Relaxed structures: La4Sn3

One point defect at a time was put into La4Sn3: Sn vacancy; La vacancy; C interstitial. The perfect cell has 28 atoms. Its lattice was held, and the atoms relaxed.

A neutral Sn vacancy in La4Sn3 (I-43d), 28-atom cell, relaxed in r2SCAN:
{"group": "P-4", "cell": {"a": 9.847, "c": 9.847}, "sites": [["La", "4h", 0.0657, 0.3205, 0.9416], ["La", "4h", 0.0701, 0.1809, 0.304], ["La", "4h", 0.1792, 0.5699, 0.547], ["La", "4h", 0.3162, 0.5772, 0.1827], ["Sn", "1a", 0, 0, 0], ["Sn", "2g", 0, 0.5, 0.2455], ["Sn", "4h", 0.1273, 0.2534, 0.6222], ["Sn", "4h", 0.2546, 0.6245, 0.8655]]}

A neutral Sn vacancy in La4Sn3 (I-43d), 28-atom cell, relaxed in PBEsol:
{"group": "P-4", "cell": {"a": 9.669, "c": 9.669}, "sites": [["La", "4h", 0.0689, 0.3229, 0.9449], ["La", "4h", 0.0713, 0.178, 0.3025], ["La", "4h", 0.1802, 0.572, 0.544], ["La", "4h", 0.3182, 0.5805, 0.1854], ["Sn", "1a", 0, 0, 0], ["Sn", "2g", 0, 0.5, 0.2462], ["Sn", "4h", 0.1242, 0.2542, 0.6227], ["Sn", "4h", 0.2548, 0.6254, 0.8655]]}

A neutral La vacancy in La4Sn3 (I-43d), 28-atom cell, relaxed in r2SCAN:
{"group": "R3", "cell": {"a": 13.926, "c": 17.056}, "sites": [["La", "3a", 0, 0, 0.423], ["La", "3a", 0, 0, 0.6773], ["La", "3a", 0, 0, 0.9315], ["La", "9b", 0.0444, 0.4531, 0.0246], ["La", "9b", 0.0474, 0.4535, 0.5232], ["La", "9b", 0.048, 0.5996, 0.2681], ["La", "9b", 0.0677, 0.8112, 0.1162], ["Sn", "9b", 0.1623, 0.4474, 0.7007], ["Sn", "9b", 0.1654, 0.4566, 0.2061], ["Sn", "9b", 0.1662, 0.7053, 0.4567], ["Sn", "9b", 0.1663, 0.7152, 0.9676]]}

A neutral La vacancy in La4Sn3 (I-43d), 28-atom cell, relaxed in PBEsol:
{"group": "R3", "cell": {"a": 13.674, "c": 16.747}, "sites": [["La", "3a", 0, 0, 0.4205], ["La", "3a", 0, 0, 0.6741], ["La", "3a", 0, 0, 0.9287], ["La", "9b", 0.0444, 0.4506, 0.0251], ["La", "9b", 0.0493, 0.6028, 0.2676], ["La", "9b", 0.05, 0.4528, 0.5241], ["La", "9b", 0.0662, 0.8114, 0.1178], ["Sn", "9b", 0.1633, 0.4471, 0.7011], ["Sn", "9b", 0.1647, 0.7158, 0.9688], ["Sn", "9b", 0.1651, 0.7042, 0.4558], ["Sn", "9b", 0.1653, 0.4574, 0.2056]]}

A neutral C interstitial in La4Sn3 (I-43d), 28-atom cell, relaxed in r2SCAN:
29
Lattice="0 9.8473 0 9.8473 0 0 0 0 -9.8473" pbc="T T T"
La 4.275 5.54 -9.163
La 5.581 9.122 -9.179
Sn 4.984 2.429 -8.592
La 1.776 1.697 -8.207
La 8.273 3.071 -7.87
Sn 8.554 9.73 -7.496
Sn 1.252 4.824 -7.322
La 7.987 6.674 -6.708
La 1.736 7.993 -6.712
C 0.934 2.815 -6.145
Sn 4.872 7.409 -6.14
La 5.659 0.693 -5.644
La 4.143 4.25 -5.608
Sn 2.512 1.36 -5.053
Sn 7.249 3.754 -4.86
La 9.261 0.908 -4.502
La 0.565 4.253 -4.149
Sn 9.8 7.509 -3.767
La 6.673 6.699 -3.152
La 3.098 8.033 -3.159
Sn 6.07 0.004 -2.489
Sn 3.654 4.92 -2.443
La 3.152 1.782 -1.793
La 6.692 3.104 -1.711
Sn 9.84 2.408 -1.265
La 9.143 9.111 -0.808
La 0.662 5.547 -0.705
Sn 7.394 6.107 -0.014
Sn 2.426 8.469 -0.004

A neutral C interstitial in La4Sn3 (I-43d), 28-atom cell, relaxed in PBEsol:
29
Lattice="0 9.6689 0 9.6689 0 0 0 0 -9.6689" pbc="T T T"
La 4.166 5.46 -8.967
La 5.506 8.927 -9.001
Sn 4.901 2.381 -8.43
La 1.746 1.661 -8.086
La 8.144 3.032 -7.744
Sn 8.414 9.548 -7.358
Sn 1.221 4.753 -7.198
La 7.879 6.528 -6.563
La 1.69 7.871 -6.582
C 0.891 2.753 -6.032
Sn 4.792 7.274 -6.035
La 5.582 0.697 -5.558
La 4.049 4.159 -5.528
Sn 2.467 1.311 -4.956
Sn 7.115 3.686 -4.769
La 9.067 0.908 -4.394
La 0.577 4.168 -4.039
Sn 9.614 7.373 -3.693
La 6.52 6.555 -3.106
La 3.06 7.938 -3.148
Sn 5.985 0.01 -2.447
Sn 3.59 4.839 -2.4
La 3.105 1.721 -1.729
La 6.539 3.073 -1.663
Sn 9.643 2.356 -1.234
La 8.961 8.918 -0.804
La 0.662 5.464 -0.733
Sn 7.255 5.987 -0.004
Sn 2.39 8.324 -0.02
